Relaxed structures from a DFT study of these cases:
- an O vacancy with added N near the interface of amorphous HfO2 on amorphous In2O3
- an O vacancy near the interface of amorphous HfO2 on amorphous In2O3

They can include metastable forms and reference structures, such as a clean host or a free molecule. Learned potentials proposed many of the starting structures, and made any amorphous part.

A periodic cell (Hf40In52NO157, charge +1), relaxed in HSE06:
250
Lattice="11 0 0 0 11 0 0 0 26.2338" pbc="T T T"
O 10.861 9.514 0.001
Hf 7.697 8.153 0.218
Hf 5.575 5.505 0.32
O 9.504 7.207 0.298
O 5.783 9.484 0.273
O 10.956 4.55 0.387
In 1.785 5.658 0.499
O 3.873 6.452 0.503
O 1.022 0.853 0.575
In 9.802 0.237 0.66
O 7.695 0.889 0.755
O 2.67 3.671 0.988
O 2.74 9.692 1.112
In 5.685 0.36 1.399
In 0.711 2.906 1.426
In 4.252 8.3 1.354
O 3.74 1.291 1.603
O 6.478 7.151 1.593
O 8.624 9.383 1.664
In 10.722 8.3 1.868
O 9.858 1.971 1.952
In 7.885 2.855 2.039
O 1.479 7.155 2.034
O 5.55 4.62 2.1
In 2.073 0.152 2.457
O 6.069 2.021 2.659
In 4.183 3.08 2.687
O 0.906 4.671 2.902
O 0.215 10.096 3.038
O 8.169 4.679 3.159
O 5.595 10.218 3.242
O 1.283 1.925 3.308
In 7.462 9.284 3.328
In 6.361 6.018 3.433
O 4.25 7.518 3.353
In 10.103 5.339 3.598
In 2.35 6.422 3.73
O 10.005 7.424 3.696
In 10.225 1.508 4.002
O 8.19 2.024 4.122
O 3.456 4.518 4.128
O 7.135 7.633 4.416
O 2.634 10.567 4.516
In 6.282 0.971 4.622
In 1.571 3.576 4.626
O 4.31 2.035 4.667
In 4.192 9.059 4.827
O 10.39 3.46 4.915
In 0.748 9.572 5.009
O 7.851 10.471 4.966
O 2.214 8.03 5.203
In 8.079 3.735 5.327
O 6.295 5.075 5.39
O 1.272 5.58 5.505
In 8.887 7.541 5.564
O 10.666 0.452 5.704
O 9.169 5.523 5.678
In 4.73 3.722 5.844
In 3.178 0.873 6.144
O 5.037 10.685 6.138
O 6.639 2.445 6.273
O 1.796 2.525 6.403
O 10.301 8.871 6.422
O 4.568 7.94 6.64
In 8.952 10.542 6.684
In 10.764 4.803 6.823
In 2.584 6.714 6.892
O 7.555 7.85 7.138
O 4.103 5.226 7.188
In 5.935 6.355 7.202
O 4.169 2.347 7.508
In 0.309 1.579 7.561
O 1.86 10.903 7.627
O 9.806 3.126 7.695
In 5.646 9.387 7.869
In 5.997 1.439 7.998
O 1.49 4.967 8.085
O 7.366 10.779 8.09
O 10.09 0.077 8.408
O 1.5 7.661 8.366
O 9.807 5.988 8.467
In 0.417 9.385 8.545
In 2.916 3.61 8.596
O 7.17 5.145 8.622
In 8.177 7.243 9.048
O 4.687 10.934 9.03
O 5.947 7.712 9.099
O 1.481 2.126 9.381
In 8.999 4.072 9.378
In 0.623 6.131 9.535
In 2.694 0.352 9.62
O 9.615 8.792 9.641
O 6.417 2.244 9.841
In 8.594 10.775 10.038
O 4.061 4.378 10.071
In 6.066 4.32 10.216
O 1.453 9.887 10.375
O 10.704 4.475 10.5
O 9.341 1.702 10.712
O 6.661 9.975 10.877
In 5.513 0.728 11.044
In 0.29 2.581 11.14
O 7.977 7.254 11.152
In 5.735 7.936 11.181
O 7.934 4.193 11.259
O 3.645 7.372 11.285
O 3.547 1.166 11.366
O 0.626 7.004 11.378
O 5.832 5.821 11.727
In 9.797 8.168 11.707
In 2.055 8.541 11.837
O 1.987 4.184 11.865
In 3.756 5.373 11.961
O 9.004 10.12 12.109
In 8.269 2.472 12.432
O 6.708 1.048 12.712
In 0.305 5.247 12.712
In 7.746 5.784 12.711
O 0.881 1.407 12.811
In 2.902 2.455 12.965
O 10.222 3.507 12.964
O 4.572 3.67 13.126
O 5.886 8.562 13.226
O 0.263 8.967 13.159
O 9.615 6.662 13.268
In 7.211 10.122 13.305
In 10.402 10.857 13.446
O 3.136 9.091 13.515
O 9.157 1.436 14.077
O 7.26 3.482 14.128
O 4.071 6.058 14.176
O 1.578 3.797 14.391
O 0.967 6.35 14.416
O 3.493 1.104 14.491
O 6.909 6.008 14.588
Hf 0.087 2.546 14.679
Hf 4.495 8.083 14.728
In 2.179 10.42 14.728
Hf 5.477 4.365 14.776
O 9.007 9.238 14.824
Hf 10.568 7.748 14.89
O 0.479 0.469 15.203
N 6.805 0.231 15.497
Hf 2.474 5.452 15.476
Hf 7.935 2.264 15.66
O 9.671 3.639 15.678
O 1.087 8.774 15.709
O 3.65 3.868 15.943
Hf 4.729 0.836 16.011
O 6.027 8.308 15.963
O 3.796 9.836 16.023
O 5.901 2.7 16.211
O 9.39 6.55 16.248
O 3.289 7.215 16.26
Hf 7.224 6.884 16.425
O 9.262 1.02 16.619
O 0.91 2.443 16.65
Hf 8.455 10.166 16.579
O 5.739 5.44 16.675
O 6.396 10.844 16.939
Hf 9.418 4.75 17.295
O 1.751 5.096 17.337
Hf 2.326 8.607 17.323
O 10.28 9.804 17.373
Hf 0.148 0.76 17.517
O 8.009 3.291 17.507
O 3.647 1.264 17.58
Hf 2.564 3.158 17.641
O 8.002 8.486 17.726
O 1.7 10.478 17.867
Hf 6.224 4.077 17.985
O 0.77 7.511 18.136
O 7.68 5.697 18.219
O 4.412 3.477 18.564
O 10.639 4.484 18.786
O 8.243 10.712 18.777
Hf 10.138 8.539 18.942
O 1.528 1.692 19.006
Hf 6.543 9.772 18.986
O 10.116 1.585 19.115
O 3.317 9.076 19.153
Hf 1.262 5.835 19.342
Hf 2.968 0.2 19.352
O 5.927 7.93 19.402
O 2.144 3.923 19.624
O 3.192 6.279 19.586
O 5.064 10.964 19.665
O 9.061 7.194 19.942
O 6.149 4.518 20.069
Hf 0.249 2.962 20.156
Hf 7.165 6.439 20.223
O 10.438 9.938 20.302
Hf 8.911 0.652 20.436
Hf 4.113 3.71 20.522
Hf 4.05 7.701 20.506
O 0.469 7.513 20.577
O 7.212 1.845 20.669
O 3.681 1.729 20.804
O 7.098 10.203 21.008
O 0.307 4.952 21.168
O 1.95 10.745 21.181
O 8.435 5.153 21.318
O 9.592 2.51 21.384
Hf 5.62 0.813 21.488
O 5.485 6.677 21.491
Hf 0.855 9.134 21.769
Hf 7.45 3.527 21.88
Hf 9.907 6.546 21.852
O 1.114 2.493 21.986
O 3.197 4.73 21.984
O 7.803 7.587 22.034
O 2.774 8.092 22.016
O 5.373 2.886 22.146
O 9.262 0.139 22.392
O 10.008 8.531 22.654
O 4.268 10.928 22.685
Hf 2.488 1.086 22.789
Hf 8.01 9.565 22.864
Hf 1.326 4.457 22.999
O 0.702 6.496 23.137
O 6.442 4.811 23.215
Hf 10.225 1.772 23.297
Hf 6.435 6.835 23.376
O 6.768 0.338 23.521
O 8.216 2.817 23.567
Hf 4.428 4.402 23.624
O 6.124 8.857 23.622
O 0.817 0.578 23.763
O 2.999 2.826 23.814
O 1.149 9.04 23.834
O 9.295 6.255 23.928
O 4.523 6.448 23.946
O 10.778 3.638 23.988
Hf 2.595 7.321 23.996
O 2.48 5.23 24.505
Hf 5.006 10.325 24.522
Hf 10.449 7.886 24.696
O 3.13 0.453 24.841
O 8.541 8.999 24.781
O 3.495 8.935 24.915
O 9.358 1.121 25.045
Hf 7.424 1.752 25.111
In 9.397 4.67 25.282
O 6.879 6.577 25.391
O 4.963 3.892 25.516
Hf 1.762 10.126 25.549
O 5.466 1.132 25.594
O 1.244 7.343 25.587
In 3.529 2.256 25.877
O 7.832 3.593 26.212

A periodic cell (Hf40In52NO157, net moment 1 μB), relaxed in HSE06:
250
Lattice="11 0 0 0 11 0 0 0 26.2338" pbc="T T T"
O 10.866 9.512 0.014
Hf 7.713 8.137 0.225
Hf 5.604 5.488 0.32
O 9.515 7.195 0.308
O 5.78 9.476 0.309
O 10.958 4.551 0.393
In 1.796 5.65 0.489
O 3.894 6.431 0.501
O 1.014 0.856 0.592
In 9.803 0.236 0.668
O 7.696 0.892 0.769
O 2.673 3.668 0.994
O 2.726 9.696 1.12
In 4.219 8.29 1.327
In 5.684 0.361 1.415
In 0.71 2.906 1.427
O 3.74 1.291 1.617
O 6.514 7.12 1.59
O 8.632 9.386 1.665
In 10.742 8.302 1.867
O 9.86 1.977 1.957
In 7.888 2.861 2.041
O 1.504 7.159 2.025
O 5.555 4.616 2.108
In 2.071 0.16 2.46
O 6.07 2.028 2.661
In 4.181 3.086 2.689
O 0.913 4.68 2.898
O 0.224 10.095 3.049
O 8.175 4.687 3.161
O 1.284 1.933 3.315
O 4.265 7.53 3.337
In 7.48 9.3 3.332
O 5.608 10.232 3.27
In 6.361 6.034 3.431
In 10.111 5.348 3.595
In 2.36 6.431 3.727
O 10.014 7.431 3.69
In 10.227 1.516 4.008
O 8.196 2.032 4.115
O 3.454 4.538 4.127
O 7.144 7.649 4.416
O 2.65 10.576 4.52
In 6.288 0.988 4.614
In 1.569 3.59 4.627
O 4.302 2.059 4.658
In 4.214 9.077 4.812
O 10.387 3.474 4.903
In 0.765 9.583 5.019
O 7.87 10.486 4.968
O 2.232 8.037 5.195
In 8.087 3.755 5.311
O 6.297 5.103 5.381
O 1.263 5.593 5.5
In 8.897 7.554 5.563
O 10.675 0.458 5.706
O 9.174 5.539 5.673
In 4.729 3.753 5.831
In 3.18 0.893 6.143
O 5.062 10.736 6.144
O 6.636 2.481 6.232
O 1.79 2.531 6.396
O 10.316 8.875 6.421
O 4.594 7.98 6.619
In 8.965 10.54 6.691
In 10.759 4.819 6.833
In 2.585 6.724 6.885
O 7.575 7.883 7.145
O 4.113 5.262 7.177
In 5.948 6.385 7.191
O 4.17 2.381 7.481
In 0.317 1.586 7.567
O 1.866 10.909 7.622
O 9.81 3.124 7.67
In 6 1.454 7.93
In 5.67 9.411 7.863
O 1.504 4.977 8.074
O 7.379 10.806 8.085
O 10.1 0.084 8.412
O 1.503 7.668 8.355
O 9.819 5.979 8.469
In 2.921 3.617 8.6
O 7.188 5.185 8.593
In 0.419 9.386 8.559
O 4.687 10.973 8.998
In 8.19 7.228 9.051
O 5.934 7.732 9.085
O 1.5 2.131 9.375
In 9.03 3.988 9.408
In 0.632 6.136 9.533
In 2.695 0.352 9.626
O 9.613 8.807 9.637
O 6.451 2.312 9.733
In 8.611 10.827 10.046
O 4.07 4.373 10.07
In 6.081 4.367 10.175
O 1.466 9.883 10.374
O 10.74 4.471 10.488
O 9.376 1.808 10.635
In 5.519 0.819 10.943
O 6.639 10.017 10.86
O 7.957 7.296 11.146
In 0.372 2.6 11.182
O 7.942 4.248 11.246
In 5.688 7.946 11.157
O 3.604 7.357 11.276
O 3.556 1.178 11.362
O 0.608 7.022 11.366
O 5.817 5.837 11.696
In 9.78 8.199 11.711
O 1.991 4.179 11.885
In 2.04 8.549 11.868
In 3.755 5.357 11.973
O 9.002 10.168 12.098
In 8.338 2.543 12.421
O 6.773 1.174 12.516
In 0.309 5.283 12.698
In 7.718 5.835 12.701
O 0.935 1.412 12.855
In 2.946 2.403 13.044
O 10.262 3.536 12.962
O 4.578 3.663 13.129
O 5.845 8.569 13.17
O 0.246 8.952 13.156
In 7.112 10.205 13.17
O 9.603 6.68 13.263
O 3.129 9.093 13.537
In 10.319 10.777 13.598
O 9.229 1.49 14.057
O 7.263 3.478 14.13
O 4.069 6.05 14.179
O 1.625 3.777 14.413
O 0.96 6.332 14.427
O 3.598 1.067 14.581
O 6.878 5.986 14.571
Hf 0.121 2.541 14.673
Hf 4.505 8.078 14.727
Hf 5.478 4.329 14.79
O 9.051 9.243 14.834
In 2.226 10.454 14.773
Hf 10.557 7.739 14.913
N 6.863 0.288 15.077
O 0.485 0.465 15.237
Hf 2.479 5.442 15.488
Hf 7.945 2.244 15.629
O 9.686 3.608 15.679
O 1.099 8.768 15.684
O 6.123 8.336 15.857
O 3.666 3.872 15.968
O 3.821 9.773 16.048
Hf 4.882 0.673 16.12
O 5.923 2.648 16.241
O 9.364 6.499 16.213
O 3.298 7.199 16.278
Hf 7.23 6.855 16.414
Hf 8.283 10.135 16.542
O 9.163 0.95 16.634
O 0.894 2.413 16.671
O 5.755 5.413 16.68
Hf 9.422 4.721 17.291
O 1.732 5.072 17.338
Hf 2.27 8.565 17.328
O 10.213 9.777 17.275
O 6.303 10.708 17.331
Hf 0.093 0.712 17.502
O 8.025 3.27 17.501
O 3.687 1.222 17.63
Hf 2.574 3.112 17.633
O 8.007 8.405 17.69
O 1.67 10.457 17.841
Hf 6.237 4.042 17.987
O 0.687 7.506 18.133
O 7.689 5.664 18.229
O 4.41 3.477 18.565
O 10.622 4.46 18.804
Hf 10.02 8.621 18.905
O 8.384 10.456 18.899
O 1.503 1.649 19.02
O 10.077 1.567 19.112
Hf 6.542 9.73 19.059
O 3.231 9.036 19.161
Hf 1.224 5.827 19.335
Hf 2.951 0.167 19.353
O 5.886 7.869 19.359
O 2.129 3.894 19.616
O 3.16 6.253 19.589
O 4.997 10.81 19.845
O 9.036 7.218 19.953
Hf 0.244 2.933 20.148
O 6.154 4.491 20.078
Hf 7.158 6.42 20.21
O 10.508 9.944 20.31
Hf 8.917 0.622 20.475
Hf 4.098 3.691 20.517
Hf 4.032 7.681 20.484
O 0.469 7.467 20.601
O 7.208 1.825 20.656
O 3.683 1.722 20.806
O 7.12 10.245 21.099
O 0.3 4.929 21.179
O 1.969 10.733 21.222
O 8.431 5.15 21.318
O 9.59 2.499 21.397
Hf 5.617 0.797 21.525
O 5.483 6.673 21.487
Hf 0.863 9.104 21.749
Hf 9.905 6.545 21.842
Hf 7.448 3.517 21.869
O 1.102 2.474 22.002
O 3.193 4.717 21.988
O 7.797 7.594 22.046
O 2.79 8.075 22.024
O 5.374 2.883 22.16
O 9.294 0.128 22.422
O 10.014 8.524 22.656
O 4.276 10.947 22.746
Hf 2.483 1.074 22.806
Hf 8.023 9.559 22.896
Hf 1.323 4.453 22.997
O 6.447 4.809 23.216
O 0.704 6.49 23.151
Hf 10.233 1.778 23.311
Hf 6.427 6.833 23.367
O 6.788 0.33 23.587
O 8.211 2.812 23.569
Hf 4.433 4.393 23.618
O 6.136 8.854 23.664
O 0.825 0.591 23.819
O 3.005 2.82 23.823
O 1.155 9.04 23.832
O 9.301 6.255 23.933
O 4.519 6.442 23.94
O 10.778 3.643 24.001
Hf 2.601 7.317 23.994
O 2.48 5.224 24.511
Hf 5.014 10.322 24.558
Hf 10.46 7.876 24.692
O 8.569 9 24.807
O 3.135 0.449 24.877
O 3.498 8.925 24.938
O 9.364 1.143 25.068
Hf 7.424 1.753 25.118
In 9.396 4.676 25.288
O 6.886 6.576 25.384
O 4.97 3.886 25.514
Hf 1.754 10.128 25.544
O 5.465 1.137 25.623
O 1.251 7.343 25.594
In 3.535 2.257 25.883
O 7.819 3.619 26.225

A periodic cell (Hf40In52NO157, charge -1), relaxed in HSE06:
250
Lattice="11 0 0 0 11 0 0 0 26.2338" pbc="T T T"
O 10.877 9.503 0.043
Hf 7.718 8.13 0.249
O 9.516 7.175 0.312
O 5.787 9.468 0.309
O 10.992 4.547 0.411
Hf 5.573 5.512 0.355
O 3.874 6.461 0.539
In 9.827 0.237 0.636
O 1.048 0.851 0.586
In 1.789 5.684 0.577
O 7.73 0.859 0.75
O 2.712 3.679 1.002
O 2.744 9.701 1.118
In 5.724 0.357 1.411
In 0.759 2.906 1.436
In 4.243 8.312 1.392
O 3.777 1.289 1.617
O 6.52 7.133 1.642
O 8.651 9.344 1.703
O 9.907 1.96 1.911
In 10.724 8.327 1.925
In 7.948 2.853 2.048
O 5.57 4.627 2.131
O 1.494 7.218 2.083
In 2.111 0.159 2.463
O 6.11 2.04 2.63
In 4.193 3.092 2.7
O 1.005 4.734 2.898
O 8.289 4.7 3.037
O 0.23 10.146 3.104
O 5.663 10.218 3.25
O 1.356 1.948 3.303
In 6.579 5.921 3.444
O 4.206 7.598 3.371
In 7.497 9.218 3.374
In 10.174 5.325 3.636
O 10.035 7.422 3.744
In 2.364 6.458 3.792
In 10.288 1.429 3.938
O 8.257 1.994 4.087
O 3.477 4.545 4.169
O 7.199 7.576 4.481
O 2.692 10.563 4.504
In 6.34 0.97 4.551
O 4.338 2.055 4.629
In 1.573 3.612 4.665
O 10.431 3.412 4.761
In 4.242 9.075 4.867
O 7.914 10.452 4.962
In 0.825 9.6 5.08
O 2.255 8.036 5.304
O 6.414 5.034 5.4
In 8.314 3.572 5.505
O 1.245 5.585 5.561
In 8.973 7.496 5.647
O 10.704 0.445 5.693
O 9.24 5.471 5.692
In 4.794 3.757 5.797
In 3.215 0.897 6.108
O 5.12 10.757 6.12
O 6.681 2.422 6.167
O 1.81 2.527 6.414
O 10.375 8.863 6.466
O 4.679 7.975 6.637
In 9.005 10.513 6.683
In 10.754 4.906 7.043
In 2.603 6.704 6.984
In 6.027 6.351 7.138
O 4.181 5.246 7.199
O 7.622 7.856 7.2
O 4.221 2.377 7.425
O 9.634 3.061 7.395
In 0.342 1.53 7.527
O 1.901 10.87 7.539
In 6.002 1.339 7.767
In 5.773 9.313 7.916
O 1.586 4.977 8.113
O 7.412 10.754 8.055
O 10.088 6.412 8.35
O 10.144 0.041 8.403
In 2.963 3.565 8.555
O 7.286 5.131 8.559
O 1.668 7.638 8.552
In 0.346 9.202 8.603
O 4.697 10.937 8.887
In 8.269 7.107 9.1
O 5.955 7.601 9.116
O 1.538 2.092 9.334
In 8.711 3.403 9.311
In 2.668 0.26 9.536
O 6.641 2.367 9.48
In 0.719 5.984 9.72
O 9.54 8.839 9.734
O 10.508 4.214 9.889
In 6.062 4.457 10.13
In 8.608 10.74 10.063
O 4.081 4.144 10.155
O 1.403 9.887 10.376
O 9.306 1.709 10.603
In 5.613 0.79 10.692
O 6.632 9.963 10.712
In 0.399 2.803 11.09
O 3.661 1.023 11.23
O 7.857 4.203 11.224
O 7.93 7.215 11.192
In 5.692 7.942 11.179
O 3.572 7.388 11.292
O 1.694 4.737 11.442
O 0.422 7.115 11.41
O 5.755 5.83 11.723
In 9.651 8.231 11.828
In 3.672 5.373 11.935
In 1.956 8.546 11.865
O 8.827 10.175 12.227
O 6.655 1.257 12.352
In 8.299 2.534 12.373
O 1.151 1.741 12.75
In 7.699 5.74 12.735
O 10.23 3.644 12.787
In 3.193 2.1 12.934
In 0.28 5.429 12.896
O 4.403 3.702 13.122
O 5.765 8.687 13.162
O 0.137 8.998 13.246
In 6.932 10.39 13.273
O 9.534 6.69 13.394
O 3.039 9.056 13.55
In 10.063 10.69 13.829
O 9.286 1.597 13.973
O 7.2 3.522 14.062
O 4.053 6.069 14.198
O 1.492 4.07 14.275
Hf 0.165 2.623 14.549
O 0.974 6.527 14.534
O 3.673 0.955 14.572
O 6.831 6.011 14.587
Hf 4.474 8.098 14.728
Hf 5.413 4.36 14.788
In 2.196 10.433 14.798
Hf 10.505 7.804 15.032
O 8.956 9.233 14.978
O 0.486 0.533 15.105
N 6.909 0.36 15.163
Hf 7.904 2.236 15.542
Hf 2.455 5.49 15.514
O 9.721 3.665 15.603
O 1.048 8.867 15.759
O 3.595 3.862 15.918
O 6.091 8.355 15.871
Hf 4.977 0.62 16.147
O 3.805 9.763 16.057
O 5.89 2.689 16.217
O 9.326 6.519 16.273
O 3.274 7.231 16.298
Hf 7.196 6.879 16.438
O 9.169 0.986 16.567
O 0.95 2.426 16.552
Hf 8.126 10.228 16.628
O 5.713 5.415 16.674
Hf 9.416 4.7 17.253
O 10.167 9.84 17.309
O 8.015 3.268 17.434
O 1.727 5.081 17.359
Hf 2.258 8.594 17.354
Hf 0.08 0.75 17.451
O 6.167 10.655 17.511
Hf 2.577 3.106 17.624
O 3.725 1.235 17.66
O 7.965 8.419 17.749
O 1.663 10.501 17.827
Hf 6.234 4.043 17.968
O 0.652 7.521 18.131
O 7.656 5.65 18.231
O 4.393 3.538 18.551
O 10.609 4.445 18.784
Hf 9.986 8.631 18.886
O 8.321 10.529 18.884
O 1.497 1.686 18.968
O 10.084 1.563 19.086
O 3.183 9.048 19.184
Hf 6.526 9.685 19.168
Hf 2.956 0.187 19.346
Hf 1.203 5.832 19.338
O 5.846 7.819 19.361
O 2.123 3.904 19.628
O 3.129 6.277 19.602
O 9.018 7.213 19.959
O 4.953 10.719 19.973
Hf 0.242 2.941 20.136
O 6.153 4.471 20.087
Hf 7.145 6.399 20.218
O 10.458 9.936 20.317
Hf 8.923 0.624 20.47
Hf 4.09 3.692 20.516
Hf 4.011 7.691 20.503
O 0.459 7.476 20.616
O 7.196 1.816 20.667
O 3.686 1.728 20.793
O 7.146 10.239 21.133
O 0.286 4.937 21.173
O 1.936 10.758 21.22
O 8.425 5.146 21.328
O 9.594 2.494 21.375
O 5.471 6.679 21.508
Hf 5.626 0.789 21.576
Hf 9.893 6.552 21.847
Hf 0.847 9.117 21.757
Hf 7.429 3.515 21.869
O 1.1 2.486 22.002
O 3.195 4.72 21.99
O 2.772 8.085 22.043
O 7.795 7.593 22.059
O 5.364 2.88 22.18
O 9.303 0.133 22.426
O 10.008 8.527 22.674
Hf 2.477 1.082 22.815
O 4.256 10.952 22.77
Hf 8.039 9.559 22.917
Hf 1.32 4.464 23.001
O 6.444 4.811 23.221
O 0.691 6.487 23.163
Hf 10.236 1.79 23.297
Hf 6.428 6.833 23.385
O 8.211 2.791 23.545
O 6.776 0.334 23.572
Hf 4.426 4.401 23.63
O 6.145 8.857 23.677
O 0.826 0.598 23.822
O 3.008 2.822 23.833
O 1.142 9.038 23.849
O 9.289 6.261 23.946
O 10.771 3.656 24.002
O 4.519 6.452 23.962
Hf 2.594 7.315 24.011
O 2.485 5.226 24.505
Hf 5.013 10.318 24.572
Hf 10.461 7.872 24.713
O 8.576 9.009 24.836
O 3.14 0.456 24.895
O 3.494 8.932 24.932
O 9.376 1.138 25.045
Hf 7.442 1.76 25.12
In 9.422 4.699 25.322
O 6.869 6.578 25.415
O 4.982 3.906 25.529
O 5.486 1.139 25.622
O 1.25 7.329 25.611
Hf 1.765 10.131 25.557
In 3.559 2.26 25.893
O 7.866 3.585 26.211

A periodic cell (Hf40In52O158), relaxed in r2SCAN:
250
Lattice="11 0 0 0 11 0 0 0 26.2338" pbc="T T T"
O 10.921 9.473 0.043
Hf 7.756 8.165 0.229
O 5.913 9.483 0.224
Hf 5.583 5.436 0.293
O 9.555 7.123 0.275
O 0.046 4.569 0.37
In 9.886 0.238 0.619
O 1.141 0.779 0.567
In 1.841 5.709 0.634
O 3.938 6.459 0.607
O 7.771 0.882 0.753
O 2.748 3.661 0.994
O 2.917 9.614 1.225
In 5.754 0.341 1.372
In 0.792 2.921 1.433
In 4.497 8.28 1.524
O 3.796 1.252 1.587
O 6.563 7.289 1.742
O 8.733 9.361 1.666
O 9.949 1.985 1.871
In 7.955 2.877 2.036
In 10.733 8.328 1.954
O 5.627 4.62 2.097
O 1.502 7.234 2.163
In 2.183 0.139 2.497
O 6.118 2.014 2.622
In 4.209 3.076 2.664
O 1.014 4.724 2.884
O 0.268 10.162 3.112
O 8.245 4.688 3.159
O 5.656 10.09 3.154
O 1.396 1.936 3.303
In 7.533 9.105 3.319
In 6.457 5.972 3.49
O 4.34 7.439 3.496
In 10.182 5.341 3.651
O 9.944 7.441 3.739
In 2.412 6.438 3.839
In 10.314 1.399 3.897
O 8.283 1.952 4.042
O 3.506 4.523 4.153
In 6.371 0.919 4.525
O 2.757 10.517 4.506
O 4.332 2.023 4.595
O 7.139 7.588 4.598
In 1.591 3.594 4.666
O 10.443 3.403 4.754
In 4.342 9.032 4.928
O 7.978 10.41 4.858
In 0.886 9.593 5.097
In 8.294 3.599 5.403
O 6.406 5.034 5.425
O 2.308 8.024 5.351
O 1.262 5.574 5.57
O 10.774 0.458 5.68
O 9.25 5.474 5.728
In 8.955 7.501 5.698
In 4.811 3.713 5.779
In 3.261 0.868 6.099
O 6.703 2.418 6.136
O 5.19 10.765 6.07
O 1.861 2.555 6.46
O 10.41 8.854 6.468
In 9.058 10.548 6.591
O 4.702 7.987 6.74
In 10.772 4.873 7.05
In 2.637 6.71 7.04
O 4.17 5.189 7.206
In 6.02 6.316 7.151
O 7.627 7.856 7.302
O 4.261 2.339 7.422
O 9.68 3.009 7.407
In 0.366 1.529 7.531
O 1.916 10.844 7.51
In 6.036 1.318 7.758
O 7.496 10.806 7.939
In 5.914 9.259 8.075
O 1.587 4.994 8.152
O 10.169 6.476 8.306
O 10.195 10.995 8.389
In 2.969 3.55 8.488
O 7.327 5.038 8.577
In 0.327 9.119 8.586
O 1.772 7.652 8.678
O 4.698 10.909 8.861
In 8.325 7.002 9.129
O 5.87 7.365 9.108
In 8.687 3.366 9.284
O 1.558 2.079 9.372
In 2.665 0.201 9.499
O 6.646 2.276 9.55
In 0.722 5.997 9.764
O 9.566 8.758 9.755
O 10.437 4.286 9.885
In 8.684 10.723 9.94
O 4.044 4.116 10.152
In 6.045 4.389 10.153
O 6.726 9.816 10.28
O 1.322 9.914 10.426
O 9.367 1.711 10.622
In 5.67 0.585 10.727
In 0.365 2.865 11.054
In 5.733 7.821 11.092
O 7.885 7.155 11.207
O 3.683 0.76 11.267
O 7.833 4.18 11.264
O 1.609 4.716 11.49
O 0.407 7.121 11.495
O 3.608 7.36 11.582
O 5.71 5.729 11.814
In 9.591 8.214 11.87
In 1.942 8.564 11.874
In 3.609 5.249 11.957
O 8.915 10.248 12.099
O 6.703 1.101 12.426
In 8.275 2.513 12.359
O 0.995 1.583 12.729
O 10.222 3.637 12.819
O 5.718 8.965 12.799
In 3.131 1.84 12.894
In 7.601 5.725 12.856
O 4.335 3.456 13.045
In 0.186 5.497 12.999
In 10.475 0.01 13.285
O 0.077 9.036 13.337
O 9.419 6.705 13.441
In 7.158 10.293 13.432
O 2.974 9.077 13.607
O 9.238 1.593 14.005
O 7.196 3.803 14.146
O 3.968 5.863 14.137
O 1.442 4.124 14.277
Hf 4.608 8.048 14.286
O 6.527 6.932 14.461
Hf 0.134 2.688 14.589
O 3.653 0.937 14.665
Hf 5.147 4.131 14.77
O 0.758 6.555 14.775
O 8.595 9.285 14.772
In 2.241 10.41 14.989
O 0.49 0.575 15.132
O 6.991 0.506 15.195
Hf 10.373 8.052 15.171
O 5.212 9.558 15.361
Hf 2.393 5.595 15.522
Hf 7.939 2.332 15.588
O 9.676 3.686 15.63
O 1.063 8.932 15.846
O 3.491 3.827 15.875
O 3.373 7.381 16.12
Hf 4.954 0.461 16.233
O 5.889 2.656 16.171
O 9.154 6.485 16.177
Hf 7.19 6.896 16.333
O 5.823 5.353 16.427
O 9.198 0.943 16.613
O 0.897 2.535 16.58
Hf 8.137 10.209 16.579
O 9.795 9.033 16.991
O 3.276 10.23 16.953
Hf 9.387 4.773 17.289
O 7.053 8.558 17.321
Hf 0.081 0.872 17.438
O 1.859 5.189 17.413
Hf 2.285 8.483 17.393
O 8.035 3.276 17.47
O 6.402 0.034 17.601
O 3.776 1.448 17.685
Hf 2.591 3.138 17.656
Hf 6.233 4.094 17.916
O 7.621 5.718 18.158
O 0.687 7.41 18.157
O 0.981 10.212 18.255
O 4.35 3.856 18.459
O 10.631 4.5 18.768
O 8.546 10.21 18.837
O 1.481 1.663 18.878
O 10.039 1.608 19.039
Hf 10.297 8.779 19.02
Hf 2.892 0.097 19.122
Hf 6.537 9.712 19.11
O 3.104 8.892 19.243
Hf 1.242 5.859 19.399
O 5.842 7.898 19.507
O 2.085 3.894 19.625
O 3.219 6.149 19.773
O 9.059 7.376 19.798
O 4.872 10.713 19.76
O 6.206 4.537 20
Hf 0.227 2.966 20.117
Hf 7.191 6.46 20.206
Hf 8.895 0.603 20.445
Hf 4.076 3.931 20.457
O 10.478 10.128 20.539
O 3.704 1.858 20.568
O 7.186 1.887 20.556
Hf 4.039 7.675 20.612
O 0.496 7.67 20.665
O 7.104 10.339 21.032
O 2.162 10.762 21.104
Hf 5.468 0.971 21.227
O 0.288 5.033 21.165
O 9.586 2.523 21.327
O 8.467 5.205 21.282
O 5.52 6.568 21.549
Hf 7.451 3.554 21.822
Hf 9.91 6.673 21.847
Hf 0.907 9.338 21.905
O 1.131 2.576 21.954
O 5.328 3.014 22.032
O 3.149 4.763 22.034
O 7.839 7.622 21.974
O 2.828 8.115 22.142
O 9.116 0.242 22.415
O 4.459 0.184 22.727
Hf 2.501 1.113 22.705
O 10.034 8.617 22.731
Hf 8.017 9.597 22.923
Hf 1.29 4.506 23.034
O 0.724 0.391 23.25
Hf 10.216 1.797 23.234
O 6.517 4.76 23.274
O 0.618 6.499 23.259
Hf 6.565 6.78 23.401
O 8.14 2.691 23.467
O 6.108 8.8 23.546
Hf 4.45 4.386 23.608
O 2.995 2.805 23.826
O 6.975 0.12 23.92
O 9.171 6.315 23.883
O 1.224 9.012 23.935
O 10.711 3.671 23.965
O 4.621 6.398 24.026
Hf 2.686 7.302 24.069
O 2.494 5.233 24.529
Hf 5.078 10.305 24.516
Hf 10.505 7.88 24.721
O 3.019 0.352 24.76
O 8.598 8.98 24.816
O 9.48 1.214 25.048
O 3.626 8.87 24.978
Hf 7.466 1.726 25.124
In 9.416 4.788 25.35
O 4.956 3.864 25.506
O 6.898 6.583 25.472
O 5.435 1.156 25.588
O 1.355 7.399 25.683
Hf 1.904 9.943 25.721
In 3.503 2.172 25.853
O 7.847 3.651 26.212
